Relaxed structures from a DFT study of these cases:
- a 2-atom Cu cluster on β-Si3N4(0001) with 6.0 Si-H and 6.0 NH per nm²
- a single Cu adatom on β-Si3N4(0001) with 6.0 Si-H and 6.0 NH per nm²
- a 3-atom Cu cluster on β-Si3N4(0001) with 6.0 Si-H and 6.0 NH per nm²
- a 4-atom Cu cluster on β-Si3N4(0001) with 6.0 Si-H and 6.0 NH per nm²
- a 5-atom Cu cluster on β-Si3N4(0001) with 6.0 Si-H and 6.0 NH per nm²
- a 6-atom Cu cluster on β-Si3N4(0001) with 6.0 Si-H and 6.0 NH per nm²

They can include metastable forms and reference structures, such as a clean host or a free molecule. Learned potentials proposed many of the starting structures, and made any amorphous part.

A slab (Cu6H36N60Si45), relaxed in r2SCAN+rVV10 with the first 60 atoms held:
147
Lattice="13.1581 0 0 -6.5791 11.3953 0 0 0 26.7" pbc="T T F"
H 10.907 0.976 2
H 6.859 1.36 2
H 1.971 1.461 2
H 4.328 4.775 2
H 0.28 5.159 2
H 8.55 5.26 2
H -2.251 8.573 2
H 6.859 8.957 2
H 1.971 9.058 2
H 4.547 1.866 2.36
H -0.658 2.726 2.36
H 9.269 3.005 2.36
H -2.032 5.664 2.36
H 5.922 6.525 2.36
H 2.69 6.803 2.36
H 4.547 9.463 2.36
H -0.657 10.323 2.36
H -3.889 10.601 2.36
N 8.772 0 3.197
Si 10.487 0.212 3.197
Si 7.731 1.379 3.197
Si 1.52 2.207 3.197
N -0.204 2.392 3.197
N 4.609 2.426 3.197
N 8.752 2.779 3.197
N 2.193 3.798 3.197
Si 3.908 4.011 3.197
Si 1.152 5.177 3.197
Si 8.099 6.006 3.197
N -1.97 6.225 3.197
N 6.376 6.19 3.197
N 2.173 6.577 3.197
N -4.386 7.597 3.197
Si -2.672 7.809 3.197
Si 7.731 8.975 3.197
Si 1.52 9.804 3.197
N -0.204 9.989 3.197
N 4.609 10.023 3.197
N -4.406 10.375 3.197
N 4.386 0 4.649
N 10.985 1.02 4.649
N 1.97 1.372 4.649
N 6.782 1.406 4.649
Si 5.059 1.591 4.649
Si -1.152 2.42 4.649
Si 9.251 3.586 4.649
N -2.193 3.798 4.649
N 4.406 4.818 4.649
N 0.203 5.205 4.649
N 8.549 5.171 4.649
Si -1.52 5.39 4.649
Si 5.427 6.218 4.649
Si 2.672 7.384 4.649
N 4.386 7.597 4.649
N -2.173 8.617 4.649
N 1.97 8.969 4.649
N 6.782 9.003 4.649
Si 5.059 9.188 4.649
Si -1.152 10.017 4.649
Si -3.908 11.183 4.649
N 8.764 0.006 6.113
Si 10.482 0.204 6.094
Si 7.731 1.392 6.113
Si 1.511 2.208 6.097
N -0.217 2.39 6.102
N 4.618 2.412 6.099
N 8.76 2.794 6.097
N 2.193 3.797 6.114
Si 3.91 3.996 6.093
Si 1.161 5.184 6.096
Si 8.083 6.01 6.09
N -1.969 6.21 6.103
N 6.357 6.187 6.106
N 2.183 6.59 6.105
N 8.766 7.594 6.113
Si -2.675 7.798 6.093
Si 7.738 8.985 6.096
Si 1.511 9.81 6.095
N -0.217 9.988 6.104
N 4.615 10.014 6.104
N -4.398 10.387 6.104
N 10.953 1.026 7.535
N 1.977 1.387 7.535
Si 9.265 3.61 7.539
N 4.382 4.817 7.539
N 0.213 5.192 7.534
N 8.551 5.18 7.535
N -2.206 8.614 7.532
N 1.997 8.996 7.53
N 6.792 8.986 7.537
N 6.796 1.438 7.574
Si 5.071 1.584 7.564
Si -1.154 2.399 7.566
Si -1.498 5.394 7.567
Si 5.408 6.205 7.566
Si 2.662 7.405 7.569
Si 5.076 9.189 7.569
Si -1.16 9.987 7.569
Si -3.911 11.199 7.57
N -2.182 3.798 7.669
N 4.386 7.599 7.679
N -2.185 11.386 7.667
N 4.513 2.463 8.919
N 6.43 6.168 8.95
N -0.146 9.896 8.948
Si 10.468 0.244 9.005
Si 1.558 2.193 9.018
N -0.149 2.359 8.954
N 8.767 2.749 8.966
Si 3.862 4.036 8.994
Si 1.109 5.163 9.016
Si 8.131 6.018 8.99
N -1.99 6.282 8.951
N 2.117 6.549 8.955
Si -2.682 7.851 9.012
Si 7.699 8.96 9.015
Si 1.561 9.793 9.009
N 4.603 10.086 8.956
N -4.45 10.342 8.957
N 8.762 0.01 9.144
Si 7.675 1.356 9.089
N 2.169 3.81 9.163
N 8.768 7.601 9.156
H 9.556 2.646 9.604
H 4.456 1.921 9.781
H -0.606 2.655 9.806
H -1.978 5.748 9.81
H 5.984 6.469 9.808
H 2.567 6.831 9.816
H 4.566 9.538 9.805
H -0.607 10.165 9.809
H -3.968 10.601 9.809
H 6.372 0.738 10.014
H 10.925 1.052 10.161
H 2.003 1.399 10.18
H 4.367 4.86 10.186
H 0.189 5.187 10.173
H 8.614 5.245 10.227
H -2.216 8.629 10.177
H 2.027 9.003 10.17
H 6.785 8.968 10.177
Cu 7.719 3.82 10.44
Cu 6.671 1.753 11.101
Cu 5.353 3.856 11.206
Cu 7.138 3.333 12.68
Cu 5.055 2.069 12.759
Cu 7.204 1.091 13.312

A slab (Cu6H36N60Si45), relaxed in r2SCAN+rVV10 with the first 60 atoms held:
147
Lattice="13.1581 0 0 -6.5791 11.3953 0 0 0 26.7" pbc="T T F"
H 10.907 0.976 2
H 6.859 1.36 2
H 1.971 1.461 2
H 4.328 4.775 2
H 0.28 5.159 2
H 8.55 5.26 2
H -2.251 8.573 2
H 6.859 8.957 2
H 1.971 9.058 2
H 4.547 1.866 2.36
H -0.658 2.726 2.36
H 9.269 3.005 2.36
H -2.032 5.664 2.36
H 5.922 6.525 2.36
H 2.69 6.803 2.36
H 4.547 9.463 2.36
H -0.657 10.323 2.36
H -3.889 10.601 2.36
N 8.772 0 3.197
Si 10.487 0.212 3.197
Si 7.731 1.379 3.197
Si 1.52 2.207 3.197
N -0.204 2.392 3.197
N 4.609 2.426 3.197
N 8.752 2.779 3.197
N 2.193 3.798 3.197
Si 3.908 4.011 3.197
Si 1.152 5.177 3.197
Si 8.099 6.006 3.197
N -1.97 6.225 3.197
N 6.376 6.19 3.197
N 2.173 6.577 3.197
N -4.386 7.597 3.197
Si -2.672 7.809 3.197
Si 7.731 8.975 3.197
Si 1.52 9.804 3.197
N -0.204 9.989 3.197
N 4.609 10.023 3.197
N -4.406 10.375 3.197
N 4.386 0 4.649
N 10.985 1.02 4.649
N 1.97 1.372 4.649
N 6.782 1.406 4.649
Si 5.059 1.591 4.649
Si -1.152 2.42 4.649
Si 9.251 3.586 4.649
N -2.193 3.798 4.649
N 4.406 4.818 4.649
N 0.203 5.205 4.649
N 8.549 5.171 4.649
Si -1.52 5.39 4.649
Si 5.427 6.218 4.649
Si 2.672 7.384 4.649
N 4.386 7.597 4.649
N -2.173 8.617 4.649
N 1.97 8.969 4.649
N 6.782 9.003 4.649
Si 5.059 9.188 4.649
Si -1.152 10.017 4.649
Si -3.908 11.183 4.649
Si 10.487 0.2 6.092
Si 7.74 1.384 6.093
Si 1.509 2.211 6.095
N -0.219 2.392 6.106
N 4.619 2.419 6.101
N 8.762 2.788 6.103
N 2.189 3.801 6.114
Si 3.904 4.001 6.093
Si 1.153 5.187 6.098
Si 8.089 6.008 6.094
N -1.968 6.213 6.102
N 6.358 6.19 6.111
N 2.178 6.59 6.1
N 8.767 7.595 6.114
Si -2.676 7.799 6.092
Si 7.737 8.983 6.106
Si 1.51 9.804 6.097
N -0.217 9.98 6.107
N 4.612 10.01 6.1
N -4.398 10.387 6.1
N 2.192 11.392 6.114
N 10.963 1.018 7.533
N 1.986 1.391 7.531
N 6.795 1.387 7.533
N 4.374 4.815 7.542
N 0.2 5.193 7.536
N 8.575 5.188 7.527
N -2.215 8.625 7.53
N 1.985 8.982 7.544
N 6.788 8.978 7.544
Si 5.08 1.594 7.562
Si -1.163 2.406 7.569
Si 9.246 3.598 7.567
Si -1.516 5.397 7.573
Si 5.401 6.199 7.567
Si 2.661 7.387 7.57
Si 5.086 9.185 7.557
Si -1.171 9.998 7.565
Si -3.902 11.2 7.556
N 4.398 0.008 7.658
N -2.194 3.798 7.685
N 4.389 7.6 7.663
N 4.609 2.497 8.949
N -2.014 6.306 8.945
N 2.139 6.515 8.945
N -4.406 10.333 8.929
Si 10.457 0.271 9.008
Si 7.695 1.341 9.01
Si 1.544 2.178 9.01
N -0.158 2.337 8.957
N 8.693 2.737 8.952
Si 3.851 4.036 9.008
Si 1.109 5.15 9.013
N 6.392 5.992 9.023
Si 8.162 5.993 9.009
Si -2.73 7.871 9.004
Si 1.535 9.784 9.01
N -0.164 9.944 8.962
N 4.591 10.078 8.98
Si 7.622 9.035 9.108
N 2.161 3.784 9.157
N 8.712 7.609 9.159
N 2.182 11.379 9.158
H 6.206 5.029 9.318
H 4.082 9.415 9.595
H 4.572 1.943 9.796
H -0.616 2.628 9.811
H 9.191 2.977 9.8
H -2.007 5.777 9.808
H 2.748 6.679 9.761
H -0.629 10.239 9.811
H -4.089 10.721 9.808
H 8.599 5.162 10.146
H 10.925 1.068 10.157
H 1.997 1.382 10.171
H 6.779 1.357 10.17
H 4.334 4.821 10.174
H 0.185 5.17 10.167
H -2.267 8.639 10.177
H 2.04 8.974 10.191
Cu 5.983 9.655 10.569
Cu 5.542 6.912 10.674
Cu 3.569 8.099 11.211
Cu 7.584 8.098 11.297
H 5.497 10.083 12.134
Cu 5.497 8.469 12.481
Cu 6.77 6.495 12.742

A slab (Cu6H36N60Si45), relaxed in PBEsol with the first 60 atoms held:
147
Lattice="13.1581 0 0 -6.5791 11.3953 0 0 0 26.7" pbc="T T F"
H 10.907 0.976 2
H 6.859 1.36 2
H 1.971 1.461 2
H 4.328 4.775 2
H 0.28 5.159 2
H 8.55 5.26 2
H -2.251 8.573 2
H 6.859 8.957 2
H 1.971 9.058 2
H 4.547 1.866 2.36
H -0.658 2.726 2.36
H 9.269 3.005 2.36
H -2.032 5.664 2.36
H 5.922 6.525 2.36
H 2.69 6.803 2.36
H 4.547 9.463 2.36
H -0.657 10.323 2.36
H -3.889 10.601 2.36
N 8.772 0 3.197
Si 10.487 0.212 3.197
Si 7.731 1.379 3.197
Si 1.52 2.207 3.197
N -0.204 2.392 3.197
N 4.609 2.426 3.197
N 8.752 2.779 3.197
N 2.193 3.798 3.197
Si 3.908 4.011 3.197
Si 1.152 5.177 3.197
Si 8.099 6.006 3.197
N -1.97 6.225 3.197
N 6.376 6.19 3.197
N 2.173 6.577 3.197
N -4.386 7.597 3.197
Si -2.672 7.809 3.197
Si 7.731 8.975 3.197
Si 1.52 9.804 3.197
N -0.204 9.989 3.197
N 4.609 10.023 3.197
N -4.406 10.375 3.197
N 4.386 0 4.649
N 10.985 1.02 4.649
N 1.97 1.372 4.649
N 6.782 1.406 4.649
Si 5.059 1.591 4.649
Si -1.152 2.42 4.649
Si 9.251 3.586 4.649
N -2.193 3.798 4.649
N 4.406 4.818 4.649
N 0.203 5.205 4.649
N 8.549 5.171 4.649
Si -1.52 5.39 4.649
Si 5.427 6.218 4.649
Si 2.672 7.384 4.649
N 4.386 7.597 4.649
N -2.173 8.617 4.649
N 1.97 8.969 4.649
N 6.782 9.003 4.649
Si 5.059 9.188 4.649
Si -1.152 10.017 4.649
Si -3.908 11.183 4.649
N 8.771 0.002 6.126
Si 10.486 0.209 6.099
Si 7.732 1.387 6.106
Si 1.512 2.204 6.106
N -0.218 2.391 6.111
N 4.615 2.412 6.11
N 8.758 2.792 6.111
N 2.192 3.796 6.126
Si 3.909 4 6.101
Si 1.155 5.179 6.1
Si 8.096 6.008 6.1
N -1.962 6.213 6.111
N 6.366 6.187 6.104
N 2.175 6.587 6.104
N -4.384 7.597 6.126
Si -2.665 7.805 6.106
Si 7.739 8.982 6.101
Si 1.509 9.809 6.1
N -0.219 9.991 6.11
N 4.617 10.016 6.104
N -4.397 10.388 6.11
N 4.383 4.818 7.545
N 1.981 8.989 7.545
N 6.794 8.984 7.545
N 10.964 1.023 7.55
N 1.986 1.388 7.551
N 6.788 1.385 7.551
Si 5.068 1.595 7.586
Si -1.153 2.414 7.587
Si 9.245 3.59 7.587
N 0.211 5.185 7.55
N 8.562 5.188 7.55
Si -1.514 5.392 7.587
Si 5.412 6.207 7.561
Si 2.669 7.403 7.561
N -2.195 8.623 7.551
Si 5.076 9.181 7.561
Si -1.153 10.007 7.586
Si -3.915 11.189 7.586
N 4.386 0 7.704
N -2.193 3.799 7.679
N 4.386 7.597 7.654
Si 10.478 0.225 9.005
Si 7.689 1.361 9.042
Si 1.556 2.18 9.042
N -0.151 2.36 8.981
N 4.595 2.495 8.977
N 8.697 2.749 8.981
Si 3.899 4.066 9.035
Si 1.146 5.164 9.005
Si 8.113 6.007 9.005
N 6.414 6.206 8.955
N -1.968 6.287 8.981
N 2.167 6.536 8.955
Si -2.666 7.855 9.042
Si 7.687 8.941 9.035
Si 1.571 9.784 9.035
N -0.137 9.967 8.977
N 4.576 10.049 8.954
N -4.459 10.329 8.977
N 8.778 0.008 9.215
N 2.183 3.8 9.215
N 8.775 7.588 9.215
H 4.551 1.934 9.83
H 5.944 6.476 9.819
H 2.637 6.808 9.819
H 4.577 9.506 9.819
H -0.601 10.285 9.83
H -3.951 10.572 9.83
H -0.611 2.618 9.877
H 9.151 3.019 9.877
H -1.962 5.759 9.877
H 11.253 0.901 10.169
H 2.02 1.364 10.198
H 6.75 1.367 10.198
H 4.386 4.869 10.193
H 8.312 4.998 10.169
H 0.173 5.496 10.169
H -2.192 8.664 10.198
H 2.024 8.961 10.193
H 6.748 8.961 10.193
Cu 10.309 1.524 11.312
Cu 0.102 4.367 11.312
Cu 9.323 5.502 11.313
Cu -1.221 2.84 12.383
Cu 9.649 3.433 12.383
Cu -1.851 5.119 12.385

A slab (Cu6H36N60Si45), relaxed in rev-vdW-DF2 with the first 60 atoms held:
147
Lattice="13.1581 0 0 -6.5791 11.3953 0 0 0 26.7" pbc="T T F"
H 10.907 0.976 2
H 6.859 1.36 2
H 1.971 1.461 2
H 4.328 4.775 2
H 0.28 5.159 2
H 8.55 5.26 2
H -2.251 8.573 2
H 6.859 8.957 2
H 1.971 9.058 2
H 4.547 1.866 2.36
H -0.658 2.726 2.36
H 9.269 3.005 2.36
H -2.032 5.664 2.36
H 5.922 6.525 2.36
H 2.69 6.803 2.36
H 4.547 9.463 2.36
H -0.657 10.323 2.36
H -3.889 10.601 2.36
N 8.772 0 3.197
Si 10.487 0.212 3.197
Si 7.731 1.379 3.197
Si 1.52 2.207 3.197
N -0.204 2.392 3.197
N 4.609 2.426 3.197
N 8.752 2.779 3.197
N 2.193 3.798 3.197
Si 3.908 4.011 3.197
Si 1.152 5.177 3.197
Si 8.099 6.006 3.197
N -1.97 6.225 3.197
N 6.376 6.19 3.197
N 2.173 6.577 3.197
N -4.386 7.597 3.197
Si -2.672 7.809 3.197
Si 7.731 8.975 3.197
Si 1.52 9.804 3.197
N -0.204 9.989 3.197
N 4.609 10.023 3.197
N -4.406 10.375 3.197
N 4.386 0 4.649
N 10.985 1.02 4.649
N 1.97 1.372 4.649
N 6.782 1.406 4.649
Si 5.059 1.591 4.649
Si -1.152 2.42 4.649
Si 9.251 3.586 4.649
N -2.193 3.798 4.649
N 4.406 4.818 4.649
N 0.203 5.205 4.649
N 8.549 5.171 4.649
Si -1.52 5.39 4.649
Si 5.427 6.218 4.649
Si 2.672 7.384 4.649
N 4.386 7.597 4.649
N -2.173 8.617 4.649
N 1.97 8.969 4.649
N 6.782 9.003 4.649
Si 5.059 9.188 4.649
Si -1.152 10.017 4.649
Si -3.908 11.183 4.649
N 8.771 0.001 6.128
Si 10.489 0.207 6.104
Si 7.732 1.389 6.112
Si 1.51 2.204 6.112
N -0.221 2.391 6.117
N 4.618 2.411 6.117
N 8.76 2.794 6.117
N 2.192 3.797 6.128
Si 3.911 4.001 6.108
Si 1.155 5.182 6.104
Si 8.092 6.006 6.104
N -1.961 6.21 6.117
N 6.361 6.189 6.112
N 2.179 6.59 6.112
N -4.385 7.597 6.128
Si -2.664 7.803 6.112
Si 7.737 8.984 6.108
Si 1.509 9.806 6.108
N -0.221 9.989 6.117
N 4.618 10.012 6.112
N -4.397 10.39 6.117
N 10.965 1.018 7.558
N 1.977 1.391 7.565
N 6.795 1.391 7.565
Si 5.074 1.595 7.595
Si -1.153 2.409 7.598
Si 9.242 3.592 7.598
N 4.382 4.814 7.56
N 0.215 5.188 7.558
N 8.558 5.189 7.558
Si -1.51 5.394 7.598
Si 5.414 6.202 7.579
Si 2.664 7.404 7.579
N -2.193 8.613 7.565
N 1.978 8.992 7.56
N 6.798 8.985 7.56
Si 5.08 9.184 7.579
Si -1.156 10.002 7.595
Si -3.919 11.194 7.595
N 4.386 0 7.705
N -2.193 3.798 7.693
N 4.386 7.597 7.677
Si 10.475 0.228 9.02
N -0.157 2.367 9.001
N 4.604 2.488 8.995
N 8.707 2.751 9.001
Si 1.143 5.16 9.02
Si 8.118 6.007 9.02
N 6.415 6.183 8.98
N -1.972 6.278 9.001
N 2.147 6.547 8.98
N -0.147 9.963 8.995
N 4.596 10.061 8.98
N -4.457 10.34 8.995
Si 7.692 1.362 9.062
Si 1.553 2.183 9.062
Si 3.905 4.058 9.056
Si -2.667 7.851 9.062
Si 7.691 8.95 9.056
Si 1.562 9.783 9.056
N 8.775 0.003 9.216
N 2.188 3.8 9.216
N 8.773 7.592 9.216
H 4.57 1.928 9.848
H 5.949 6.48 9.838
H 2.637 6.801 9.837
H 4.572 9.509 9.838
H -0.615 10.272 9.848
H -3.955 10.591 9.847
H -0.616 2.663 9.873
H 9.193 3.001 9.873
H -1.999 5.731 9.873
H 11.084 0.987 10.193
H 2.012 1.377 10.222
H 6.765 1.367 10.222
H 4.381 4.854 10.218
H 8.472 5.101 10.193
H 0.182 5.307 10.193
H -2.199 8.651 10.222
H 2.013 8.972 10.218
H 6.763 8.964 10.218
Cu 10.398 1.444 11.677
Cu 0.126 4.486 11.677
Cu 9.207 5.464 11.679
Cu -1.171 2.859 12.692
Cu 9.639 3.38 12.693
Cu -1.894 5.153 12.694

A slab (Cu6H36N60Si45), relaxed in PBEsol with the first 60 atoms held:
147
Lattice="13.1581 0 0 -6.5791 11.3953 0 0 0 26.7" pbc="T T F"
H 10.907 0.976 2
H 6.859 1.36 2
H 1.971 1.461 2
H 4.328 4.775 2
H 0.28 5.159 2
H 8.55 5.26 2
H -2.251 8.573 2
H 6.859 8.957 2
H 1.971 9.058 2
H 4.547 1.866 2.36
H -0.658 2.726 2.36
H 9.269 3.005 2.36
H -2.032 5.664 2.36
H 5.922 6.525 2.36
H 2.69 6.803 2.36
H 4.547 9.463 2.36
H -0.657 10.323 2.36
H -3.889 10.601 2.36
N 8.772 0 3.197
Si 10.487 0.212 3.197
Si 7.731 1.379 3.197
Si 1.52 2.207 3.197
N -0.204 2.392 3.197
N 4.609 2.426 3.197
N 8.752 2.779 3.197
N 2.193 3.798 3.197
Si 3.908 4.011 3.197
Si 1.152 5.177 3.197
Si 8.099 6.006 3.197
N -1.97 6.225 3.197
N 6.376 6.19 3.197
N 2.173 6.577 3.197
N -4.386 7.597 3.197
Si -2.672 7.809 3.197
Si 7.731 8.975 3.197
Si 1.52 9.804 3.197
N -0.204 9.989 3.197
N 4.609 10.023 3.197
N -4.406 10.375 3.197
N 4.386 0 4.649
N 10.985 1.02 4.649
N 1.97 1.372 4.649
N 6.782 1.406 4.649
Si 5.059 1.591 4.649
Si -1.152 2.42 4.649
Si 9.251 3.586 4.649
N -2.193 3.798 4.649
N 4.406 4.818 4.649
N 0.203 5.205 4.649
N 8.549 5.171 4.649
Si -1.52 5.39 4.649
Si 5.427 6.218 4.649
Si 2.672 7.384 4.649
N 4.386 7.597 4.649
N -2.173 8.617 4.649
N 1.97 8.969 4.649
N 6.782 9.003 4.649
Si 5.059 9.188 4.649
Si -1.152 10.017 4.649
Si -3.908 11.183 4.649
N 8.763 0.007 6.125
Si 10.481 0.21 6.1
Si 7.724 1.39 6.122
Si 1.517 2.205 6.103
N -0.213 2.391 6.105
N 4.615 2.414 6.105
N 8.761 2.789 6.102
N 2.194 3.798 6.124
Si 3.91 4.003 6.101
Si 1.157 5.182 6.102
Si 8.088 6.008 6.098
N -1.973 6.211 6.107
N 6.359 6.188 6.112
N 2.183 6.588 6.11
N 8.766 7.595 6.122
Si -2.675 7.804 6.1
Si 7.732 8.983 6.103
Si 1.516 9.808 6.1
N -0.214 9.991 6.109
N 4.612 10.015 6.108
N -4.398 10.384 6.108
N 10.956 1.033 7.543
N 1.98 1.381 7.544
Si 9.269 3.601 7.548
N 4.384 4.823 7.55
N 0.207 5.194 7.543
N 8.554 5.173 7.547
N -2.201 8.617 7.542
N 1.999 8.993 7.54
N 6.785 8.987 7.547
N 6.79 1.439 7.59
Si 5.06 1.587 7.577
Si -1.14 2.404 7.578
Si -1.508 5.4 7.579
Si 5.416 6.211 7.578
Si 2.661 7.395 7.582
Si 5.066 9.195 7.58
Si -1.151 9.992 7.58
Si -3.911 11.187 7.581
N -2.178 3.797 7.686
N 4.385 7.6 7.698
N -2.185 11.384 7.682
N 4.493 2.461 8.939
Si 10.47 0.257 9.019
Si 1.577 2.187 9.035
N -0.139 2.359 8.973
N 8.772 2.749 8.992
Si 3.862 4.051 9.017
Si 1.097 5.16 9.034
Si 8.143 6.004 9.014
N 6.436 6.172 8.969
N -1.996 6.285 8.972
N 2.113 6.547 8.976
Si -2.683 7.863 9.029
Si 7.688 8.952 9.032
Si 1.574 9.791 9.024
N -0.141 9.905 8.97
N 4.599 10.091 8.978
N -4.45 10.334 8.976
Si 7.664 1.358 9.111
N 8.763 0.016 9.173
N 2.168 3.814 9.196
N 8.767 7.599 9.187
H 9.589 2.604 9.604
H 4.502 1.942 9.833
H -0.599 2.683 9.826
H -1.98 5.741 9.837
H 5.981 6.457 9.839
H 2.568 6.837 9.843
H 4.544 9.528 9.828
H -0.607 10.193 9.834
H -3.958 10.596 9.833
H 6.354 0.714 10.063
H 10.935 1.091 10.172
H 2.023 1.376 10.2
H 4.368 4.926 10.207
H 0.156 5.189 10.19
H -2.2 8.653 10.195
H 2.046 8.985 10.186
H 6.754 8.968 10.194
H 8.636 5.245 10.287
Cu 7.743 3.832 10.404
Cu 6.652 1.786 11.106
Cu 5.354 3.9 11.13
Cu 7.117 3.413 12.649
Cu 5.019 2.161 12.735
Cu 7.153 1.195 13.353

A slab (Cu6H36N60Si45), relaxed in rev-vdW-DF2 with the first 60 atoms held:
147
Lattice="13.1581 0 0 -6.5791 11.3953 0 0 0 26.7" pbc="T T F"
H 10.907 0.976 2
H 6.859 1.36 2
H 1.971 1.461 2
H 4.328 4.775 2
H 0.28 5.159 2
H 8.55 5.26 2
H -2.251 8.573 2
H 6.859 8.957 2
H 1.971 9.058 2
H 4.547 1.866 2.36
H -0.658 2.726 2.36
H 9.269 3.005 2.36
H -2.032 5.664 2.36
H 5.922 6.525 2.36
H 2.69 6.803 2.36
H 4.547 9.463 2.36
H -0.657 10.323 2.36
H -3.889 10.601 2.36
N 8.772 0 3.197
Si 10.487 0.212 3.197
Si 7.731 1.379 3.197
Si 1.52 2.207 3.197
N -0.204 2.392 3.197
N 4.609 2.426 3.197
N 8.752 2.779 3.197
N 2.193 3.798 3.197
Si 3.908 4.011 3.197
Si 1.152 5.177 3.197
Si 8.099 6.006 3.197
N -1.97 6.225 3.197
N 6.376 6.19 3.197
N 2.173 6.577 3.197
N -4.386 7.597 3.197
Si -2.672 7.809 3.197
Si 7.731 8.975 3.197
Si 1.52 9.804 3.197
N -0.204 9.989 3.197
N 4.609 10.023 3.197
N -4.406 10.375 3.197
N 4.386 0 4.649
N 10.985 1.02 4.649
N 1.97 1.372 4.649
N 6.782 1.406 4.649
Si 5.059 1.591 4.649
Si -1.152 2.42 4.649
Si 9.251 3.586 4.649
N -2.193 3.798 4.649
N 4.406 4.818 4.649
N 0.203 5.205 4.649
N 8.549 5.171 4.649
Si -1.52 5.39 4.649
Si 5.427 6.218 4.649
Si 2.672 7.384 4.649
N 4.386 7.597 4.649
N -2.173 8.617 4.649
N 1.97 8.969 4.649
N 6.782 9.003 4.649
Si 5.059 9.188 4.649
Si -1.152 10.017 4.649
Si -3.908 11.183 4.649
N 8.765 0.006 6.128
Si 10.485 0.209 6.108
Si 7.726 1.392 6.124
Si 1.515 2.204 6.111
N -0.217 2.391 6.113
N 4.618 2.413 6.109
N 8.76 2.793 6.109
N 2.193 3.798 6.128
Si 3.912 4.003 6.108
Si 1.155 5.184 6.11
Si 8.086 6.005 6.104
N -1.97 6.209 6.114
N 6.358 6.189 6.116
N 2.183 6.589 6.116
N 8.767 7.593 6.128
Si -2.672 7.803 6.107
Si 7.732 8.985 6.111
Si 1.515 9.805 6.108
N -0.216 9.989 6.114
N 4.615 10.014 6.115
N -4.397 10.387 6.115
N 10.956 1.026 7.56
N 1.975 1.386 7.56
N 6.795 1.44 7.596
Si 5.065 1.591 7.586
Si -1.146 2.401 7.59
Si 9.258 3.602 7.566
N 4.386 4.817 7.562
N 0.211 5.195 7.56
N 8.549 5.179 7.562
Si -1.505 5.399 7.591
Si 5.417 6.206 7.588
Si 2.661 7.396 7.591
N -2.202 8.613 7.556
N 1.996 8.993 7.554
N 6.792 8.992 7.562
Si 5.071 9.194 7.591
Si -1.151 9.99 7.59
Si -3.912 11.193 7.592
N -2.185 3.797 7.697
N 4.387 7.598 7.702
N -2.184 11.386 7.69
Si 10.477 0.251 9.046
N -0.149 2.359 8.992
N 4.519 2.463 8.959
N 8.757 2.753 9.014
Si 3.87 4.046 9.037
Si 8.139 6.015 9.03
N 6.43 6.17 8.99
N -1.994 6.281 8.989
N 2.119 6.549 8.993
Si 1.568 9.782 9.049
N -0.146 9.9 8.986
N 4.606 10.083 8.995
N -4.449 10.347 8.996
Si 7.668 1.348 9.118
Si 1.566 2.185 9.058
Si 1.101 5.161 9.058
Si -2.677 7.862 9.052
Si 7.69 8.965 9.056
N 8.766 0.008 9.188
N 2.172 3.81 9.209
N -4.39 7.608 9.197
H 9.562 2.641 9.647
H 4.472 1.918 9.829
H -0.613 2.67 9.846
H 5.975 6.492 9.847
H 4.564 9.521 9.847
H -1.987 5.734 9.851
H 2.588 6.829 9.856
H -0.617 10.175 9.851
H -3.956 10.612 9.851
H 6.364 0.746 10.039
H 10.935 1.07 10.203
H 2.013 1.382 10.223
H 4.383 4.868 10.232
H 0.171 5.188 10.217
H -2.202 8.646 10.22
H 2.035 8.986 10.214
H 6.767 8.973 10.22
H 8.645 5.248 10.267
Cu 7.728 3.829 10.543
Cu 6.668 1.73 11.177
Cu 5.344 3.881 11.349
Cu 5.003 2.018 12.837
Cu 7.173 3.285 12.804
Cu 7.188 0.998 13.405
